Relaxed crystal structures

NaMnGe2O6 (C2/c), relaxed in r2SCAN:
{"group": "C2/c", "cell": {"a": 9.849, "b": 8.709, "c": 5.598, "beta": 104.86}, "sites": [["Na", "4e", 0, 0.1975, 0.25], ["Mn", "4e", 0, 0.5881, 0.25], ["Ge", "8f", 0.2084, 0.0931, 0.7569], ["O", "8f", 0.1088, 0.4194, 0.1537], ["O", "8f", 0.135, 0.0128, 0.9838], ["O", "8f", 0.1379, 0.2747, 0.6881]]}
